Relaxed structures: Fm-3m Cu(100) on P4/nmm LaOF(001)

5 cells of Cu(100) on 2 of LaOF(001), with [031] along [110]; the film is strained by +1.7% and +1.7% in the plane and −2.5% along its normal. The learned potential PET-MAD placed the film on the substrate, for up to three pairs of terminations. DFT then relaxed up to 6 Å on each side of the interface, with the rest of the substrate held and the rest of the film rigid, and the same atoms of each slab alone.

The interface (Cu35F16La16O16), relaxed in r2SCAN+rVV10:
83
Lattice="4.0587 4.0587 0 -4.0587 4.0587 0 0 0 48" pbc="T T F"
F -4.033 4.056 6.728
F 0.025 4.056 6.728
La -0.001 2.022 8.085
La -0.001 6.081 8.085
O 2.029 2.029 9.239
O 2.029 6.087 9.239
O -0.001 0.001 9.479
O -0.001 4.059 9.479
La -2.035 4.058 10.618
La 2.024 4.058 10.618
F 0 0 12.279
F -2.029 2.029 12.279
F 2.029 2.029 12.279
F 0 4.059 12.279
La 0 2.029 13.923
La 0 6.088 13.923
O 0 0 15.178
O -2.029 2.029 15.178
O 2.029 2.029 15.178
O 0 4.059 15.178
La -2.029 4.059 16.432
La 2.029 4.059 16.432
F 0 0 18.076
F -2.029 2.029 18.076
F 2.029 2.029 18.076
F 0 4.059 18.076
La 0 2.029 19.72
La 0 6.088 19.72
O 0 0 20.975
O -2.029 2.029 20.975
O 2.029 2.029 20.975
O 0 4.059 20.975
La -2.029 4.059 22.23
La 2.029 4.059 22.23
F 0 0 23.873
F -2.029 2.029 23.873
F 2.029 2.029 23.873
F 0 4.059 23.873
La 0.031 2.039 25.525
La -0.033 6.097 25.524
O -2.032 2.041 26.631
O -0.003 0.011 26.774
O -0.001 4.07 26.8
O 2.028 2.042 26.86
La -2.034 3.977 27.999
La 2.032 4.166 28
F -0.579 1.984 28.974
F 0.567 6.188 28.989
Cu -0.79 1.7 30.998
Cu 0.732 6.637 30.998
Cu -0.027 4.166 31.14
Cu -2.406 4.992 31.149
Cu 2.354 3.34 31.162
Cu -0.026 0.11 32.77
Cu 0.752 2.533 32.811
Cu -1.669 3.319 32.757
Cu 1.613 5.018 32.762
Cu -0.809 5.8 32.813
Cu -0.843 1.727 34.531
Cu 2.4 3.363 34.52
Cu -0.028 4.169 34.52
Cu -2.456 4.975 34.52
Cu 0.788 6.612 34.531
Cu -0.028 0.111 36.263
Cu 0.784 2.546 36.263
Cu -1.651 3.358 36.263
Cu 1.596 4.981 36.263
Cu -0.84 5.793 36.263
Cu -0.84 1.734 37.97
Cu 2.407 3.358 37.97
Cu -0.028 4.169 37.97
Cu -2.463 4.981 37.97
Cu 0.784 6.605 37.97
Cu -0.03 0.109 39.709
Cu 0.782 2.544 39.709
Cu -1.653 3.355 39.709
Cu 1.594 4.979 39.709
Cu -0.841 5.791 39.709
Cu -0.841 1.731 41.383
Cu 2.406 3.355 41.383
Cu -0.029 4.166 41.383
Cu -2.464 4.978 41.383
Cu 0.783 6.602 41.383

The strained slab of Fm-3m Cu(100) alone (Cu35), relaxed in r2SCAN+rVV10:
35
Lattice="4.0587 4.0587 0 -4.0587 4.0587 0 0 0 24" pbc="T T F"
Cu -0.846 1.764 6.848
Cu 2.401 3.387 6.848
Cu -0.034 4.2 6.848
Cu -2.469 5.011 6.848
Cu 0.778 6.635 6.848
Cu -0.034 0.141 8.53
Cu 0.777 2.576 8.53
Cu -1.657 3.387 8.53
Cu 1.59 5.011 8.53
Cu -0.845 5.823 8.531
Cu -0.845 1.764 10.268
Cu 2.401 3.388 10.268
Cu -0.034 4.2 10.268
Cu -2.469 5.011 10.268
Cu 0.778 6.635 10.268
Cu -0.034 0.141 12.001
Cu 0.778 2.576 12.001
Cu -1.657 3.388 12.001
Cu 1.59 5.012 12.001
Cu -0.845 5.823 12.001
Cu -0.845 1.765 13.708
Cu 2.401 3.388 13.708
Cu -0.034 4.2 13.708
Cu -2.469 5.012 13.708
Cu 0.778 6.635 13.708
Cu -0.035 0.139 15.446
Cu 0.776 2.575 15.446
Cu -1.659 3.386 15.446
Cu 1.588 5.01 15.446
Cu -0.847 5.821 15.446
Cu -0.846 1.762 17.121
Cu 2.401 3.385 17.121
Cu -0.035 4.197 17.121
Cu -2.47 5.009 17.121
Cu 0.777 6.632 17.121
